Relaxed point defects in NdCoGe3 (I4mm)

Each is one defect in a periodic cell, named by the atoms that it adds and removes. Nearby atoms may have rearranged, and its site needn't be the most stable one. Unless it was free, the lattice is the bulk crystal's, which may come from another functional.

One interstitial H atom (Co2Ge6HNd2), relaxed in r2SCAN with the lattice free:
11
Lattice="4.3654 4.3064 -0.059 -8.7342 -8.7444 9.9524 15.2827 10.9648 -14.9005" pbc="T T T"
Ge 17.399 13.051 -14.259
Co 15.202 10.968 -11.567
Nd 13.051 8.71 -9.896
Ge 10.848 8.629 -7.541
Co 8.659 4.383 -6.591
Nd 10.814 6.479 -4.934
Ge 6.489 4.347 -2.664
Ge 4.282 2.066 -2.498
H 2.115 -0.915 -0.597
Ge -0.104 -2.212 2.447
Ge -4.456 -4.502 5.74
